Relaxed structures from a DFT study of N on O's site in amorphous In-Ga-Zn oxide (In:Ga:Zn = 2:2:1)

They can include metastable forms and reference structures, such as a clean host or a free molecule. Learned potentials proposed many of the starting structures, and made any amorphous part.

A periodic cell (Ga28In28NO97Zn14, charge +1), relaxed in r2SCAN:
168
Lattice="13.0712 0 0 0 13.0712 0 0 0 13.0712" pbc="T T T"
O 12.698 6.249 0.069
O 7.305 12.62 0.085
O 1.17 3.844 0.255
Ga 7.315 5.459 0.448
Ga 1.427 5.761 0.355
O 7.764 7.256 0.355
Ga 11.127 10.407 0.399
O 1.418 11.999 0.399
O 8.684 4.218 0.639
In 10.795 5.121 0.63
O 3.303 5.394 0.637
In 10.966 0.966 0.986
O 12.496 9.341 1.034
O 7.237 10.177 0.975
In 6.18 8.382 1.126
Ga 1.082 10.338 1.125
In 5.632 11.586 1.14
O 10.262 11.883 1.094
O 6.486 1.98 1.18
O 4.202 0.021 1.339
O 4.469 9.75 1.272
O 3.907 2.99 1.378
O 11.213 3.26 1.43
Ga 4.887 1.6 2.014
Zn 4.537 4.745 1.994
O 6.331 5.45 2.005
In 12.618 7.595 2.084
In 8.185 2.767 2.203
O 1.173 6.343 2.18
In 8.545 12.252 2.24
O 10.9 6.486 2.277
O 9.341 1.119 2.35
In 12.79 3.126 2.622
O 2.103 9.673 2.565
O 12.246 1.095 2.694
O 0.05 11.22 2.703
O 6.587 12.455 2.898
Ga 3.92 9.555 3.073
O 5.585 8.303 3.209
O 1.505 3.625 3.382
Ga 0.239 12.852 3.398
Ga 1.955 5.429 3.537
O 3.756 5.492 3.589
O 8.28 7.08 3.745
O 1.884 0.475 3.837
O 4.41 1.571 3.792
O 6.941 3.134 3.828
Ga 9.979 6.395 3.837
O 9.325 4.621 3.863
In 7.195 5.195 3.923
Ga 0.874 10.059 3.928
O 4.566 11.121 4.048
O 8.993 11.197 4.045
O 12.881 8.566 4.067
Zn 3.648 12.819 4.077
Zn 2.633 2.293 4.176
In 7.296 8.702 4.435
O 11.948 3.335 4.624
Zn 11.3 1.241 4.708
O 3.373 8.775 4.705
Ga 6.303 11.88 4.684
In 4.382 7.018 4.778
N 7.844 10.697 4.868
Zn 5.915 2.026 5.053
O 12.569 13.031 5.135
Ga 10.166 3.658 5.202
O 1.365 5.661 5.228
O 10.935 6.929 5.284
O 1.512 11.007 5.306
O 9.678 1.895 5.412
O 5.977 5.82 5.404
Ga 11.881 8.504 5.619
Zn 0.471 3.816 5.672
O 6.208 0.258 5.81
In 3.451 10.489 5.991
In 1.346 0.016 6.092
O 1.867 2.358 6.069
O 11.073 9.969 6.191
O 3.418 12.704 6.185
O 6.592 8.228 6.348
In 9.404 10.994 6.367
O 4.868 2.834 6.521
O 9.993 4.503 6.793
O 5.486 10.864 6.768
O 4.051 6.934 6.958
In 1.864 6.009 7.145
Ga 5.945 6.639 7.099
Ga 3.214 2.768 7.326
O 13.019 4.858 7.268
In 11.219 6.156 7.283
O 12.616 7.803 7.282
In 9.488 1.594 7.5
Ga 6.432 9.569 7.608
O 9.217 12.592 7.608
In 4.989 12.925 7.591
Zn 6.063 3.675 7.699
O 2.63 9.796 7.73
O 11.602 1.911 7.771
O 7.903 2.923 7.904
O 9.323 7.015 8.029
O 2.687 4.319 8.149
O 8.183 9.965 8.119
O 0.98 12.927 8.146
O 6.648 5.463 8.234
In 8.734 4.986 8.483
O 3.531 1.55 8.709
In 3.59 8.288 8.68
Ga 12.511 0.653 8.761
In 12.384 3.644 8.81
O 5.649 8.461 8.897
Ga 12.508 8.737 8.883
O 2.092 6.899 8.981
Ga 9.119 8.524 9.026
Zn 8.084 11.8 9.078
O 11.001 5.186 9.237
O 6.519 13.038 9.16
In 2.058 11.076 9.301
O 4.041 11.894 9.267
O 10.76 9.238 9.359
O 0.148 10.316 9.385
Zn 7.271 1.764 9.487
O 5.713 3.152 9.604
Zn 1.99 0.982 9.678
O 9.36 1.675 9.73
O 0.289 2.01 9.83
In 2.339 5.129 10.089
O 11.664 12.819 10.063
Zn 11.411 10.846 10.236
Zn 4.212 2.275 10.499
O 0.402 4.562 10.476
O 8.319 4.647 10.491
O 12.933 7.769 10.464
O 2.891 9.227 10.526
O 8.189 8.298 10.644
Ga 5.324 12.059 10.58
Zn 6.276 8.761 10.727
O 9.275 11.747 10.659
Ga 10.066 0.33 10.782
O 6.635 10.727 10.752
Ga 6.58 4.142 10.857
O 1.666 12.532 10.877
In 11.927 5.986 11.042
O 3.706 4.158 11.293
Ga 1.454 8.222 11.281
O 7.323 2.455 11.545
In 9.378 3.145 11.511
O 5.112 0.672 11.552
In 0.067 2.832 11.847
O 11.277 3.925 11.831
O 2.201 6.579 11.774
O 2.595 1.863 11.899
O 12.072 11.122 12.067
Ga 0.218 12.475 12.078
O 6.055 5.266 12.182
O 10.185 6.443 12.152
Ga 9.073 7.836 12.213
O 5.037 8.154 12.23
In 8.175 10.906 12.229
O 4.345 11.285 12.178
O 9.808 1.247 12.347
Zn 4.28 6.214 12.264
Ga 3.692 9.548 12.398
Ga 6.62 1.157 12.602
In 3.095 13.004 12.605
O 12.648 1.007 12.714
O 9.706 9.494 12.716
Ga 2.989 3.454 12.932
O 1.908 9.18 12.872

A periodic cell (Ga28In28NO97Zn14, charge +1), relaxed in HSE06:
168
Lattice="13.0712 0 0 0 13.0712 0 0 0 13.0712" pbc="T T T"
O 12.69 6.236 0.063
O 7.34 12.611 0.086
O 1.201 3.851 0.172
Ga 1.423 5.755 0.342
O 7.749 7.26 0.37
Ga 11.132 10.422 0.41
O 1.441 11.994 0.398
Ga 7.317 5.462 0.471
In 10.793 5.127 0.636
O 3.298 5.414 0.63
O 8.686 4.229 0.684
O 7.21 10.165 0.911
In 10.978 0.976 0.993
In 6.164 8.396 1.11
O 12.499 9.35 1.05
Ga 1.094 10.338 1.131
In 5.644 11.588 1.117
O 10.298 11.9 1.129
O 6.463 1.953 1.179
O 4.217 0.015 1.3
O 3.906 3.004 1.346
O 4.469 9.768 1.272
O 11.282 3.27 1.39
Ga 4.847 1.6 1.987
Zn 4.515 4.762 1.989
O 6.333 5.416 2.019
In 12.612 7.599 2.086
In 8.136 2.751 2.184
O 1.147 6.334 2.173
In 8.563 12.266 2.225
O 9.325 1.139 2.313
O 10.913 6.478 2.292
O 2.108 9.667 2.569
O 12.223 1.091 2.729
In 12.744 3.115 2.695
O 0.074 11.23 2.711
O 6.604 12.424 2.865
Ga 3.927 9.577 3.068
O 5.599 8.317 3.19
O 1.484 3.621 3.357
Ga 0.229 12.852 3.423
Ga 1.926 5.422 3.531
O 3.722 5.51 3.577
O 8.287 7.088 3.746
O 4.391 1.581 3.768
O 6.973 3.134 3.844
O 1.873 0.465 3.868
O 9.338 4.643 3.908
In 7.218 5.193 3.915
Ga 9.985 6.409 3.85
Ga 0.877 10.055 3.927
O 8.968 11.156 3.992
O 12.874 8.574 4.069
O 4.569 11.132 4.051
Zn 3.652 12.835 4.126
Zn 2.601 2.288 4.181
In 7.291 8.691 4.435
Ga 6.313 11.87 4.643
O 11.938 3.327 4.672
In 4.376 7.021 4.745
O 3.404 8.785 4.697
Zn 11.306 1.237 4.767
N 7.854 10.686 4.83
Zn 5.892 2.027 5.042
Ga 10.151 3.664 5.24
O 1.372 5.637 5.237
O 12.576 13.024 5.162
O 10.927 6.947 5.299
O 1.52 10.991 5.311
O 9.684 1.901 5.448
O 5.977 5.848 5.351
Ga 11.864 8.523 5.618
Zn 0.47 3.814 5.712
O 6.168 0.234 5.774
In 3.453 10.475 5.992
O 1.871 2.361 6.078
O 11.044 9.999 6.133
In 1.345 13.056 6.112
O 3.408 12.686 6.206
O 6.607 8.22 6.347
In 9.367 10.976 6.359
O 4.87 2.845 6.524
O 9.997 4.53 6.816
O 5.475 10.834 6.785
O 4.053 6.929 6.928
In 1.912 5.969 7.137
Ga 5.94 6.624 7.057
Ga 3.221 2.756 7.333
O 13.025 4.874 7.291
In 11.221 6.174 7.296
O 12.574 7.834 7.286
In 9.482 1.578 7.52
Ga 6.428 9.543 7.615
O 9.201 12.584 7.577
In 4.999 12.874 7.577
Zn 6.08 3.656 7.712
O 2.649 9.806 7.74
O 11.581 1.936 7.808
O 7.919 2.915 7.909
O 9.331 7.024 8.06
O 8.175 9.952 8.12
O 2.693 4.304 8.163
O 6.663 5.46 8.184
O 0.966 12.952 8.153
In 8.732 5.002 8.481
O 3.519 1.552 8.717
In 3.581 8.282 8.67
Ga 12.508 0.68 8.776
In 12.372 3.669 8.823
O 5.629 8.449 8.898
Ga 12.506 8.742 8.892
O 2.113 6.88 8.956
Ga 9.128 8.534 9.047
Zn 8.091 11.8 9.064
O 6.516 13.026 9.127
O 11.008 5.21 9.245
In 2.071 11.072 9.315
O 4.037 11.898 9.266
O 10.766 9.259 9.365
O 0.17 10.31 9.386
Zn 7.265 1.753 9.486
O 5.738 3.147 9.624
Zn 1.974 1 9.697
O 9.337 1.647 9.74
O 0.267 2.031 9.857
O 11.642 12.822 10.041
In 2.309 5.13 10.091
Zn 11.451 10.857 10.237
Zn 4.231 2.263 10.487
O 0.378 4.576 10.476
O 8.328 4.625 10.475
O 12.937 7.77 10.461
O 2.885 9.218 10.519
Ga 5.33 12.05 10.565
O 8.2 8.316 10.668
Zn 6.273 8.751 10.722
O 6.627 10.719 10.741
O 9.254 11.751 10.662
Ga 10.062 0.315 10.789
Ga 6.601 4.128 10.882
O 1.66 12.531 10.881
In 11.915 6.003 11.05
O 3.71 4.198 11.274
Ga 1.454 8.223 11.283
O 5.165 0.643 11.535
In 9.383 3.125 11.485
O 7.341 2.456 11.577
O 11.245 3.941 11.822
O 2.185 6.581 11.766
O 2.689 1.845 11.866
In 0.006 2.858 11.863
O 12.072 11.148 12.081
Ga 0.233 12.483 12.104
O 6.078 5.262 12.19
Zn 4.28 6.194 12.245
O 10.186 6.462 12.176
Ga 9.07 7.849 12.245
O 5.029 8.152 12.234
In 8.162 10.891 12.205
O 4.341 11.276 12.161
O 9.856 1.257 12.339
Ga 3.69 9.545 12.392
Ga 6.634 1.137 12.604
In 3.109 12.988 12.584
O 12.67 1.019 12.733
O 9.704 9.51 12.74
Ga 3.003 3.456 12.892
O 1.909 9.19 12.864

A periodic cell (Ga28In28O98Zn14), relaxed in r2SCAN:
168
Lattice="13.0712 0 0 0 13.0712 0 0 0 13.0712" pbc="T T T"
O 12.78 6.282 0.059
O 7.367 12.615 0.147
O 1.315 3.902 0.165
Ga 1.524 5.791 0.376
O 7.819 7.219 0.448
Ga 11.122 10.428 0.425
O 1.442 11.994 0.418
Ga 7.415 5.417 0.483
O 8.815 4.183 0.594
In 10.886 5.094 0.578
O 3.415 5.431 0.667
O 7.248 10.132 0.924
In 11.023 1.025 0.974
O 10.238 11.925 1.04
O 12.477 9.344 1.065
Ga 1.042 10.347 1.117
O 11.592 3.255 1.22
In 5.692 11.542 1.166
O 6.522 1.909 1.277
In 6.278 8.369 1.313
O 3.985 3.003 1.377
O 4.506 9.658 1.429
O 4.257 13.056 1.379
Zn 4.64 4.75 2.024
Ga 4.882 1.586 2.054
O 6.559 5.096 2.089
In 12.638 7.564 2.06
O 1.247 6.383 2.201
O 10.956 6.389 2.243
O 9.394 1.27 2.314
In 8.15 2.868 2.263
In 8.666 12.367 2.366
O 1.959 9.671 2.611
O 13.046 11.31 2.686
O 12.162 1.109 2.77
In 12.816 3.111 2.793
O 6.693 12.257 2.953
Ga 3.745 9.658 3.099
O 1.633 3.676 3.304
O 6.066 8.238 3.399
Ga 2.101 5.481 3.546
O 3.901 5.679 3.544
Ga 0.184 12.898 3.486
O 4.394 1.57 3.832
O 9.402 4.348 3.795
Ga 10.11 6.09 3.81
O 1.823 0.54 3.91
O 8.448 6.825 3.939
Ga 0.68 10.113 3.928
O 6.985 3.014 3.991
O 12.637 8.665 4.031
In 7.262 5.061 4.126
O 4.443 11.168 4.068
O 9.741 12.124 4.137
Zn 2.63 2.345 4.236
Zn 3.58 12.877 4.215
Zn 10.793 0.641 4.41
O 12.061 3.611 4.66
In 4.734 7.149 4.747
In 7.84 8.58 4.734
O 3.459 8.751 4.673
Ga 6.192 11.748 4.682
Zn 5.926 1.906 5.127
Ga 10.309 3.532 5.246
O 11.144 6.622 5.197
O 7.457 10.543 5.212
O 12.482 13.035 5.197
O 1.513 5.628 5.253
O 1.404 10.991 5.312
O 9.762 1.831 5.487
Ga 11.502 8.418 5.466
O 9.888 9.29 5.472
O 5.992 5.659 5.574
O 6.119 0.105 5.835
Zn 0.529 3.914 5.765
In 9.307 11.257 5.94
In 3.313 10.436 6.022
In 1.246 0.061 6.149
O 1.875 2.39 6.13
O 3.308 12.672 6.26
O 6.604 8.116 6.377
O 4.894 2.733 6.579
O 10.023 4.475 6.786
O 4.093 7 6.943
O 5.239 10.743 6.942
In 2.142 5.965 7.132
Ga 5.937 6.595 7.235
O 12.264 8.064 7.188
In 11.263 6.139 7.278
Ga 3.247 2.705 7.387
O 0.069 4.964 7.368
In 9.541 1.56 7.541
Ga 6.415 9.526 7.563
O 9.304 12.519 7.551
Zn 6.091 3.636 7.709
In 4.925 12.825 7.65
O 2.477 9.763 7.772
O 11.621 1.981 7.917
O 7.929 2.893 7.892
O 9.299 6.992 7.997
O 2.826 4.287 8.213
O 8.102 9.918 8.178
O 0.976 12.975 8.216
O 6.631 5.405 8.364
In 8.756 4.96 8.469
In 3.601 8.355 8.711
O 3.552 1.487 8.762
Ga 12.544 0.72 8.88
In 12.45 3.71 8.876
O 5.657 8.384 8.912
Ga 12.433 8.816 8.873
O 2.176 6.883 8.983
Ga 9.07 8.5 9.011
Zn 8.146 11.734 9.001
O 6.544 12.957 9.147
O 11.037 5.249 9.232
O 0.056 10.411 9.343
In 2.006 11.106 9.327
O 10.693 9.253 9.404
O 4.021 11.856 9.373
Zn 7.269 1.704 9.481
O 5.764 3.079 9.627
O 9.303 1.614 9.738
Zn 2.019 1.035 9.807
O 0.34 2.067 9.941
In 2.388 5.14 10.13
O 11.693 12.859 10.163
Zn 11.348 10.868 10.29
O 12.975 7.823 10.409
Zn 4.293 2.212 10.538
O 0.436 4.631 10.518
O 8.344 4.62 10.478
O 2.886 9.261 10.562
O 9.296 11.73 10.649
Ga 5.374 12.011 10.615
O 8.187 8.222 10.666
Zn 6.294 8.731 10.747
Ga 10.053 0.324 10.807
O 6.648 10.681 10.823
Ga 6.598 4.135 10.859
O 1.682 12.531 10.922
In 11.958 6.058 11.022
O 3.811 4.19 11.293
Ga 1.477 8.222 11.296
In 9.363 3.147 11.545
O 5.195 0.6 11.59
O 7.323 2.465 11.62
O 11.266 3.961 11.736
O 2.26 6.605 11.794
O 2.758 1.835 11.905
In 0.021 2.907 11.959
O 12.114 11.099 12.1
Ga 0.228 12.482 12.098
O 6.145 5.259 12.221
O 10.243 6.481 12.168
Ga 9.074 7.829 12.241
Zn 4.381 6.239 12.292
O 5.073 8.153 12.287
In 8.207 10.918 12.259
O 4.381 11.23 12.284
O 9.849 1.268 12.35
Ga 3.716 9.5 12.436
In 3.146 12.963 12.642
Ga 6.666 1.139 12.668
O 9.728 9.489 12.723
O 12.718 1.018 12.751
Ga 3.101 3.469 12.913
O 1.922 9.162 12.916

A periodic cell (Ga28In28NO97Zn14, net moment 1 μB), relaxed in r2SCAN:
168
Lattice="13.0712 0 0 0 13.0712 0 0 0 13.0712" pbc="T T T"
O 1.313 3.918 0.122
O 12.744 6.287 0.071
O 7.394 12.636 0.159
Ga 1.504 5.798 0.368
O 7.769 7.231 0.443
Ga 11.125 10.428 0.381
O 1.459 11.987 0.395
Ga 7.382 5.428 0.491
O 8.803 4.215 0.591
In 10.846 5.134 0.59
O 3.4 5.476 0.669
O 7.16 10.08 0.756
In 11.015 0.995 0.935
O 10.258 11.932 1.023
O 11.624 3.276 1.125
In 6.104 8.369 1.112
O 12.473 9.363 1.063
Ga 1.073 10.348 1.142
O 4.397 9.872 1.236
In 5.723 11.562 1.195
O 4.293 0.015 1.335
O 6.533 1.912 1.283
O 3.988 3.045 1.346
Ga 4.871 1.625 2.019
Zn 4.604 4.807 2.041
O 6.556 5.085 2.116
In 12.633 7.58 2.057
O 1.193 6.326 2.206
O 10.883 6.478 2.241
O 9.403 1.324 2.283
In 8.128 2.911 2.27
In 8.705 12.408 2.367
O 2.035 9.594 2.577
O 12.181 1.087 2.719
O 0.074 11.281 2.697
In 12.761 3.101 2.765
O 5.238 8.071 2.956
Ga 3.865 9.443 3.028
O 6.778 12.101 2.982
O 1.573 3.594 3.311
Ga 0.23 12.894 3.458
Ga 2.003 5.398 3.558
O 9.372 4.444 3.744
O 3.803 5.45 3.665
O 4.427 1.55 3.801
Ga 10.019 6.218 3.806
O 1.9 0.475 3.858
Ga 0.838 10.084 3.917
O 7.027 3.04 4.044
O 12.781 8.637 4.036
O 4.505 11.052 4.018
O 9.856 12.165 4.086
Zn 3.676 12.796 4.124
Zn 2.651 2.289 4.199
In 7.231 5.106 4.163
O 8.374 6.931 4.226
Zn 10.856 0.711 4.392
O 12.005 3.63 4.625
In 4.561 7.073 4.728
O 3.344 8.721 4.734
Ga 6.268 11.52 4.734
Zn 5.973 1.83 5.084
O 12.544 0.053 5.165
Ga 10.244 3.575 5.186
O 1.355 5.615 5.238
O 11.051 6.788 5.205
N 7.652 10.3 5.22
O 1.402 10.988 5.35
O 9.754 1.86 5.456
Ga 11.785 8.471 5.548
O 5.871 5.64 5.555
O 6.202 0.023 5.742
Zn 0.492 3.81 5.758
In 8.497 8.287 5.811
O 10.291 9.46 5.879
In 9.368 11.383 5.902
In 3.351 10.429 5.978
In 1.308 0.048 6.12
O 1.896 2.376 6.098
O 3.367 12.667 6.189
O 6.52 8.065 6.492
O 4.927 2.528 6.642
O 9.949 4.57 6.699
O 5.343 10.757 6.805
O 3.986 6.963 6.977
In 2.021 5.955 7.106
In 11.312 6.112 7.199
Ga 5.799 6.529 7.224
O 12.48 7.934 7.237
Ga 3.238 2.698 7.387
O 0.009 4.862 7.361
In 9.526 1.583 7.519
In 4.986 12.873 7.547
O 9.337 12.561 7.574
Zn 6.08 3.588 7.689
O 9.168 7.175 7.733
Ga 6.291 9.487 7.667
O 2.516 9.811 7.748
O 11.588 2.029 7.907
O 7.94 2.931 7.856
O 2.824 4.312 8.167
O 8.033 9.89 8.168
O 0.976 13.02 8.183
O 6.599 5.382 8.326
In 8.719 4.997 8.407
In 3.474 8.325 8.729
Ga 12.539 0.752 8.838
O 3.482 1.539 8.806
In 12.334 3.736 8.938
Ga 12.475 8.795 8.881
O 2.027 6.872 8.958
O 5.517 8.427 9
Ga 9.053 8.543 9.027
Zn 8.123 11.739 8.964
O 6.556 13.001 9.077
O 10.939 5.379 9.171
O 4.051 11.885 9.24
O 0.055 10.425 9.276
In 2.012 11.159 9.279
O 10.708 9.214 9.374
Zn 7.268 1.726 9.47
O 5.772 3.094 9.622
O 9.284 1.657 9.726
Zn 1.968 1.113 9.861
O 0.267 2.098 9.967
In 2.327 5.135 10.098
O 11.67 12.866 10.086
Zn 11.361 10.883 10.221
O 8.331 4.653 10.426
Zn 4.307 2.214 10.521
O 0.364 4.677 10.502
O 12.93 7.872 10.47
O 2.807 9.292 10.542
Ga 5.349 12.04 10.543
O 8.159 8.202 10.645
O 9.296 11.741 10.604
O 6.667 10.731 10.727
Ga 10.05 0.34 10.756
Ga 6.594 4.167 10.847
Zn 6.264 8.79 10.763
O 1.672 12.551 10.892
In 11.914 6.113 11.028
O 3.782 4.239 11.266
Ga 1.447 8.248 11.327
O 5.24 0.634 11.542
In 9.336 3.169 11.528
O 7.317 2.512 11.639
O 11.22 4.008 11.669
O 2.214 6.605 11.774
O 2.781 1.846 11.891
In 13.012 2.933 11.999
O 12.101 11.11 12.049
O 4.344 11.293 12.099
Ga 0.241 12.469 12.089
O 6.121 5.271 12.219
Zn 4.326 6.231 12.238
O 10.205 6.51 12.176
O 4.999 8.165 12.225
In 8.192 10.954 12.211
O 9.865 1.283 12.306
Ga 9.028 7.855 12.256
Ga 3.678 9.59 12.437
In 3.157 12.972 12.618
O 12.72 1.008 12.735
Ga 6.675 1.152 12.662
O 9.713 9.514 12.683
Ga 3.096 3.485 12.883
O 1.897 9.172 12.915

A periodic cell (Ga28In28NO97Zn14, net moment 1 μB), relaxed in HSE06:
168
Lattice="13.0712 0 0 0 13.0712 0 0 0 13.0712" pbc="T T T"
O 1.301 3.909 0.088
O 12.73 6.278 0.068
O 7.395 12.63 0.15
Ga 1.485 5.783 0.357
O 7.754 7.238 0.435
Ga 11.124 10.434 0.385
O 1.468 11.989 0.399
Ga 7.37 5.438 0.502
O 8.786 4.229 0.629
In 10.832 5.132 0.596
O 3.372 5.468 0.654
O 7.152 10.077 0.743
In 11.02 0.998 0.944
In 6.096 8.382 1.097
O 12.475 9.37 1.071
Ga 1.08 10.349 1.145
O 10.288 11.936 1.064
O 11.607 3.287 1.154
O 4.407 9.913 1.227
In 5.757 11.572 1.215
O 4.327 0.016 1.306
O 6.524 1.911 1.277
O 3.978 3.045 1.327
Ga 4.858 1.631 2.002
Zn 4.574 4.811 2.031
In 12.622 7.582 2.045
O 6.518 5.132 2.112
O 1.163 6.321 2.197
O 10.89 6.474 2.247
O 9.397 1.317 2.268
In 8.121 2.886 2.257
In 8.753 12.4 2.405
O 2.045 9.595 2.572
O 12.181 1.081 2.731
O 0.098 11.282 2.704
In 12.724 3.094 2.79
O 5.215 8.08 2.92
Ga 3.876 9.471 3.015
O 6.831 12.072 2.982
O 1.534 3.589 3.312
Ga 0.238 12.892 3.465
Ga 1.961 5.391 3.553
O 3.755 5.458 3.642
O 4.416 1.561 3.781
O 9.376 4.461 3.772
Ga 10.036 6.223 3.817
O 1.906 0.462 3.874
Ga 0.849 10.076 3.914
O 7.037 3.058 4.021
O 12.779 8.643 4.035
O 4.527 11.064 4.011
In 7.245 5.124 4.117
O 9.875 12.177 4.125
Zn 2.626 2.285 4.196
O 8.397 6.944 4.228
Zn 3.692 12.808 4.154
Zn 10.883 0.713 4.447
O 11.993 3.615 4.646
In 4.524 7.071 4.671
O 3.364 8.742 4.722
Ga 6.282 11.522 4.728
Zn 5.948 1.859 5.073
O 12.57 0.041 5.176
Ga 10.234 3.587 5.209
O 1.361 5.61 5.248
O 11.069 6.777 5.216
N 7.662 10.304 5.237
O 1.419 10.975 5.347
O 9.767 1.871 5.483
O 5.873 5.696 5.467
Ga 11.789 8.462 5.548
O 6.168 0.028 5.721
Zn 0.487 3.811 5.767
In 8.503 8.284 5.811
O 10.29 9.448 5.867
In 9.383 11.365 5.912
In 3.357 10.42 5.98
In 1.319 0.024 6.131
O 1.895 2.372 6.101
O 3.369 12.651 6.202
O 6.559 8.063 6.523
O 4.913 2.596 6.617
O 9.949 4.586 6.718
O 5.347 10.735 6.808
O 3.992 6.956 6.952
In 2.046 5.936 7.102
In 11.312 6.119 7.216
Ga 5.801 6.514 7.155
O 12.461 7.941 7.245
Ga 3.236 2.7 7.384
O 0.003 4.868 7.365
In 9.528 1.574 7.533
In 5.002 12.812 7.538
O 9.34 12.56 7.559
Zn 6.094 3.571 7.707
O 9.187 7.181 7.747
Ga 6.299 9.476 7.682
O 2.541 9.819 7.754
O 11.573 2.039 7.935
O 7.954 2.915 7.862
O 2.803 4.305 8.173
O 8.032 9.89 8.189
O 0.965 13.027 8.18
O 6.621 5.383 8.253
In 8.717 4.999 8.403
In 3.473 8.317 8.718
Ga 12.538 0.761 8.842
O 3.472 1.559 8.809
In 12.338 3.744 8.932
O 2.051 6.857 8.941
Ga 12.472 8.791 8.89
O 5.496 8.448 9.01
Ga 9.061 8.548 9.036
Zn 8.137 11.742 8.964
O 6.554 12.988 9.052
O 10.948 5.375 9.18
O 4.045 11.897 9.236
O 0.077 10.408 9.282
In 2.025 11.142 9.297
O 10.713 9.226 9.379
Zn 7.264 1.712 9.465
O 5.793 3.097 9.641
O 9.271 1.639 9.739
Zn 1.961 1.103 9.858
O 0.259 2.104 9.972
In 2.303 5.133 10.097
O 11.648 12.865 10.06
Zn 11.389 10.889 10.221
O 8.338 4.632 10.412
Zn 4.309 2.21 10.51
O 0.348 4.676 10.498
O 12.933 7.854 10.465
O 2.799 9.277 10.529
Ga 5.342 12.036 10.541
O 9.281 11.745 10.621
O 8.169 8.209 10.654
O 6.652 10.729 10.742
Ga 10.048 0.33 10.765
Zn 6.263 8.786 10.763
Ga 6.617 4.147 10.875
O 1.659 12.545 10.891
In 11.906 6.108 11.038
O 3.756 4.241 11.256
Ga 1.448 8.244 11.323
O 5.266 0.63 11.522
In 9.346 3.151 11.508
O 7.337 2.514 11.668
O 11.208 4.007 11.693
O 2.197 6.601 11.769
O 2.805 1.825 11.893
In 12.991 2.93 11.993
O 12.095 11.134 12.061
O 4.309 11.296 12.064
Ga 0.251 12.476 12.108
O 6.123 5.267 12.218
Zn 4.312 6.218 12.233
O 10.207 6.518 12.189
O 4.988 8.166 12.237
In 8.175 10.95 12.206
O 9.898 1.29 12.304
Ga 9.029 7.862 12.269
Ga 3.678 9.598 12.436
In 3.162 12.963 12.619
O 12.719 1.014 12.742
Ga 6.675 1.142 12.662
O 9.704 9.526 12.701
Ga 3.081 3.476 12.867
O 1.897 9.186 12.901
